Relaxed surfaces of ScNiCoSi3 (I4/mmm)

Miller indices refer to the conventional cell with roughly a = 3.8 Å, c = 23.2 Å. A slab's termination, or an adsorbate's site, needn't be the most stable one. Unless it was free, the lattice is the bulk crystal's, which may come from another functional.

A (001) slab (4 Co, 4 Ni, 4 Sc and 12 Si atoms), relaxed in r2SCAN:
24
Lattice="5.3601 0 0 0 5.3601 0 0 0 24.1665" pbc="T T F"
Si 1.444 1.254 7.361
Si 3.898 1.254 7.361
Si 1.444 4.114 7.361
Si 3.898 4.114 7.361
Ni 5.351 2.684 8.348
Ni 2.671 0.004 8.847
Sc 5.351 0.004 9.74
Sc 2.671 2.684 9.795
Si 5.351 2.684 10.734
Si 2.671 0.004 10.989
Co 1.265 1.344 12.074
Co 4.077 1.344 12.074
Co 1.265 4.024 12.074
Co 4.077 4.024 12.074
Si 2.671 2.684 13.158
Si 5.351 0.004 13.413
Sc 2.671 0.004 14.352
Sc 5.351 2.684 14.407
Ni 2.671 2.684 15.3
Ni 5.351 0.004 15.799
Si 1.444 1.434 16.787
Si 3.898 1.434 16.787
Si 1.444 3.934 16.787
Si 3.898 3.934 16.787

A (114) slab (10 Co, 10 Ni, 10 Sc and 30 Si atoms), relaxed in r2SCAN:
60
Lattice="5.3601 0 0 2.6801 12.8111 0 0 0 26.043" pbc="T T F"
Si 5.36 6.404 7.526
Si 3.854 10.104 7.826
Si 6.867 10.104 7.826
Ni 5.36 1.173 7.948
Sc 2.68 7.365 8.04
Ni 5.36 8.535 8.2
Co 1.349 4.834 8.273
Co 4.011 4.834 8.273
Si 4.135 12.413 8.358
Si 6.586 12.413 8.358
Sc 2.68 2.236 8.552
Si 5.36 3.18 8.845
Si 2.68 5.288 9.957
Si 4.09 8.935 10.071
Si 6.631 8.935 10.071
Ni 5.36 12.718 10.285
Sc 5.36 6.272 10.363
Co 1.329 3.596 10.643
Co 4.031 3.596 10.643
Sc 5.36 0.948 10.739
Ni 2.68 7.372 10.817
Si 4.057 11.099 11.031
Si 6.663 11.099 11.031
Si 2.68 1.914 11.317
Si 5.36 4.179 12.374
Si 3.959 7.786 12.608
Si 6.761 7.786 12.608
Ni 2.68 11.56 12.729
Sc 2.68 5.148 12.807
Co 1.327 2.481 13.022
Co 4.034 2.481 13.022
Sc 5.36 12.625 13.236
Ni 5.36 6.213 13.314
Si 4.081 9.987 13.435
Si 6.639 9.987 13.435
Si 5.36 0.783 13.669
Si 2.68 3.048 14.726
Si 3.983 6.674 15.012
Si 6.737 6.674 15.012
Ni 5.36 10.401 15.226
Sc 5.36 4.014 15.304
Co 1.329 1.366 15.4
Co 4.031 1.366 15.4
Sc 2.68 11.5 15.68
Ni 2.68 5.055 15.758
Si 3.951 8.838 15.972
Si 6.77 8.838 15.972
Si 5.36 12.485 16.086
Si 5.36 1.781 17.198
Sc 2.68 2.726 17.491
Si 1.455 5.36 17.685
Si 3.906 5.36 17.685
Co 1.349 0.128 17.77
Co 4.011 0.128 17.77
Ni 2.68 9.238 17.843
Sc 5.36 10.408 18.003
Ni 5.36 3.788 18.095
Si 4.187 7.668 18.217
Si 6.534 7.668 18.217
Si 2.68 11.369 18.517

A (112) slab (16 Co, 16 Ni, 16 Sc and 48 Si atoms), relaxed in r2SCAN:
96
Lattice="5.3601 0 0 0 23.881 0 0 0 25.3467" pbc="T T F"
Co 1.337 6.062 7.641
Co 4.023 6.062 7.641
Ni 2.68 2.391 7.975
Ni 2.68 14.432 7.975
Sc 0 3.625 8.322
Si 2.68 4.522 8.398
Sc 0 15.532 8.497
Si 2.68 16.492 8.601
Si 1.247 0.95 8.743
Si 4.113 0.95 8.743
Si 1.505 10.618 8.725
Si 3.855 10.618 8.725
Si 1.266 12.979 8.804
Si 4.095 12.979 8.804
Si 1.504 22.47 8.789
Si 3.856 22.47 8.789
Si 0 6.962 9.102
Sc 2.68 7.94 9.288
Si 0 18.814 9.266
Ni 0 9.163 9.395
Ni 0 20.994 9.405
Sc 2.68 19.86 9.528
Co 1.356 5.408 10.06
Co 4.004 5.408 10.06
Co 1.356 17.348 10.15
Co 4.004 17.348 10.15
Ni 0 1.703 10.508
Ni 0 13.655 10.584
Sc 2.68 2.849 10.717
Sc 2.68 14.801 10.895
Si 0 3.889 11.057
Si 1.27 9.885 11.148
Si 4.09 9.885 11.148
Si 0 15.822 11.187
Si 1.232 21.778 11.206
Si 4.128 21.778 11.206
Si 1.374 0.256 11.406
Si 3.986 0.256 11.406
Si 1.361 12.219 11.52
Si 4 12.219 11.52
Si 2.68 6.322 11.651
Si 2.68 18.257 11.784
Sc 0 7.339 11.895
Sc 0 19.259 12.032
Ni 2.68 8.513 12.172
Ni 2.68 20.471 12.275
Co 1.355 4.771 12.609
Co 4.005 4.771 12.609
Co 1.355 16.704 12.738
Co 4.005 16.704 12.738
Ni 2.68 1.004 13.071
Ni 2.68 12.962 13.174
Sc 0 2.216 13.314
Sc 0 14.136 13.452
Si 2.68 3.218 13.563
Si 2.68 15.153 13.696
Si 1.361 9.256 13.827
Si 4 9.256 13.827
Si 1.374 21.219 13.941
Si 3.986 21.219 13.941
Si 1.232 23.578 14.141
Si 4.128 23.578 14.141
Si 0 5.653 14.159
Si 1.27 11.59 14.199
Si 4.09 11.59 14.199
Si 0 17.586 14.289
Sc 2.68 6.674 14.452
Sc 2.68 18.626 14.63
Ni 0 7.82 14.762
Ni 0 19.771 14.839
Co 1.356 4.127 15.196
Co 4.004 4.127 15.196
Co 1.356 16.066 15.287
Co 4.004 16.066 15.287
Sc 2.68 1.615 15.818
Ni 0 0.481 15.942
Ni 0 12.311 15.952
Si 0 2.661 16.08
Sc 2.68 13.535 16.059
Si 0 14.513 16.245
Si 1.266 8.496 16.543
Si 4.095 8.496 16.543
Si 1.505 10.857 16.622
Si 3.855 10.857 16.622
Si 1.247 20.525 16.604
Si 4.113 20.525 16.604
Si 1.504 22.886 16.558
Si 3.856 22.886 16.558
Si 2.68 4.983 16.745
Sc 0 5.942 16.85
Si 2.68 16.953 16.949
Sc 0 17.85 17.025
Ni 2.68 7.042 17.372
Ni 2.68 19.084 17.372
Co 1.337 15.413 17.706
Co 4.023 15.413 17.706

A (110) slab (8 Co, 8 Ni, 8 Sc and 24 Si atoms), relaxed in r2SCAN:
48
Lattice="5.3601 0 0 -2.6801 11.6359 0 0 0 25.6202" pbc="T T F"
Si 2.68 4.794 7.44
Ni 2.68 2.596 7.494
Sc 0 3.738 7.657
Si 1.266 1.295 8.552
Si 4.094 1.295 8.552
Co -1.331 5.814 8.875
Co 1.331 5.814 8.875
Si -1.179 10.615 9.019
Si 1.179 10.615 9.019
Sc 2.68 3.612 10.05
Ni 2.68 9.315 9.962
Ni 0 2.403 10.119
Si 2.68 7.074 10.136
Si 0 4.654 10.215
Sc 0 8.149 10.223
Si 1.367 1.166 11.305
Si 3.993 1.166 11.305
Co -1.348 5.881 11.517
Co 1.348 5.881 11.517
Si -1.429 10.434 11.536
Si 1.429 10.434 11.536
Ni 2.68 2.276 12.754
Sc 0 3.49 12.787
Si 2.68 4.546 12.758
Sc 2.68 8.146 12.833
Si 0 7.09 12.863
Ni 0 9.359 12.866
Si 1.252 1.202 14.085
Si 4.109 1.202 14.085
Co 1.332 5.754 14.103
Co 4.028 5.754 14.103
Si -1.313 10.469 14.315
Si 1.313 10.469 14.315
Sc 2.68 3.487 15.397
Si 2.68 6.982 15.405
Si 0 4.562 15.484
Ni 2.68 9.233 15.501
Sc 0 8.023 15.571
Ni 0 2.321 15.659
Si 1.501 1.021 16.601
Si 3.859 1.021 16.601
Co 1.35 5.822 16.745
Co 4.011 5.822 16.745
Si -1.414 10.341 17.068
Si 1.414 10.341 17.068
Sc 2.68 7.898 17.963
Ni 0 9.04 18.126
Si 0 6.842 18.18

A (116) slab (10 Co, 10 Ni, 10 Sc and 30 Si atoms), relaxed in r2SCAN:
60
Lattice="5.3601 0 0 0 14.1435 0 0 0 25.4675" pbc="T T F"
Ni 0 11.666 7.416
Si 1.485 10.159 7.775
Si 3.875 10.159 7.775
Si 0 2.717 8.003
Sc 2.68 12.753 8.323
Co 1.337 1.049 8.488
Co 4.024 1.049 8.488
Sc 2.68 3.542 8.681
Si 0 13.439 8.736
Si 1.512 6.241 8.848
Si 3.848 6.241 8.848
Ni 0 4.665 9.079
Ni 2.68 10.037 9.671
Si 1.263 8.364 9.849
Si 4.097 8.364 9.849
Si 2.68 1.205 10.234
Sc 0 11.01 10.292
Co 1.309 13.585 10.596
Co 4.051 13.585 10.596
Sc 0 2.106 10.785
Si 1.285 4.771 10.963
Si 4.075 4.771 10.963
Si 2.68 11.845 10.979
Ni 2.68 3.102 11.45
Ni 0 8.451 11.713
Si 1.322 6.754 12.241
Si 4.038 6.754 12.241
Sc 2.68 9.397 12.438
Si 0 13.882 12.418
Co 1.318 12.074 12.734
Co 4.042 12.074 12.734
Sc 2.68 0.607 13.03
Si 0 10.266 13.05
Si 1.322 3.251 13.226
Si 4.038 3.251 13.226
Ni 0 1.553 13.754
Ni 2.68 6.903 14.018
Si 1.285 5.233 14.504
Si 4.075 5.233 14.504
Si 2.68 12.303 14.489
Sc 0 7.898 14.682
Co 1.309 10.563 14.871
Co 4.051 10.563 14.871
Si 2.68 8.8 15.233
Sc 0 13.138 15.176
Si 1.263 1.641 15.619
Si 4.097 1.641 15.619
Ni 2.68 14.111 15.797
Ni 0 5.339 16.388
Si 1.512 3.764 16.619
Si 3.848 3.764 16.619
Si 0 10.709 16.731
Sc 2.68 6.463 16.786
Co 1.337 8.955 16.98
Co 4.024 8.955 16.98
Sc 2.68 11.395 17.144
Si 0 7.288 17.464
Si 1.485 13.989 17.692
Si 3.875 13.989 17.692
Ni 0 12.482 18.051

A (118) slab (12 Co, 12 Ni, 12 Sc and 36 Si atoms), relaxed in r2SCAN:
72
Lattice="5.3601 0 0 2.6801 15.8214 0 0 0 27.4957" pbc="T T F"
Si 1.474 8.45 7.66
Si 3.886 8.45 7.66
Ni 5.36 10.087 7.701
Sc 2.68 11.158 8.547
Si 5.36 15.413 8.75
Si 5.36 11.965 8.948
Co 3.998 13.717 9
Co 6.722 13.717 9
Si 1.479 6.827 9.427
Si 3.882 6.827 9.427
Sc 5.36 0.384 9.537
Ni 2.68 8.795 9.65
Ni 2.68 1.399 10.04
Si 1.178 3 10.021
Si 4.182 3 10.021
Sc 5.36 9.408 10.25
Si 2.68 13.711 10.769
Co 4.084 11.95 10.892
Co 6.636 11.95 10.892
Ni 5.36 6.688 11.12
Si 2.68 10.27 11.207
Si 1.289 4.893 11.419
Si 4.072 4.893 11.419
Sc 5.36 14.531 11.473
Si 1.408 1.297 11.946
Si 3.952 1.297 11.946
Sc 2.68 7.51 12.08
Ni 2.68 15.41 12.23
Si 5.36 8.26 12.813
Si 5.36 11.961 12.766
Co 4.06 10.133 12.897
Co 6.661 10.133 12.897
Ni 2.68 4.841 13.162
Si 1.318 3.11 13.457
Si 4.042 3.11 13.457
Sc 2.68 12.706 13.466
Sc 5.36 5.703 14.03
Si 3.998 15.299 14.038
Si 6.722 15.299 14.038
Ni 5.36 13.568 14.334
Co 3.98 8.276 14.598
Co 6.74 8.276 14.598
Si 2.68 6.448 14.73
Si 2.68 10.149 14.682
Ni 5.36 2.999 15.266
Sc 5.36 10.899 15.416
Si 1.408 1.29 15.55
Si 3.952 1.29 15.55
Sc 2.68 3.878 16.023
Si 3.969 13.516 16.076
Si 6.752 13.516 16.076
Si 5.36 8.14 16.289
Ni 2.68 11.721 16.375
Co 1.404 6.459 16.604
Co 3.956 6.459 16.604
Si 5.36 4.698 16.727
Sc 2.68 9.001 17.245
Ni 2.68 1.189 17.455
Si 3.858 15.409 17.475
Si 6.863 15.409 17.475
Ni 5.36 9.614 17.846
Sc 5.36 2.204 17.959
Si 4.159 11.582 18.069
Si 6.562 11.582 18.069
Co 1.318 4.692 18.495
Co 4.042 4.692 18.495
Si 2.68 6.444 18.548
Si 2.68 2.996 18.746
Sc 5.36 7.251 18.949
Ni 2.68 8.322 19.795
Si 4.154 9.959 19.835
Si 6.567 9.959 19.835
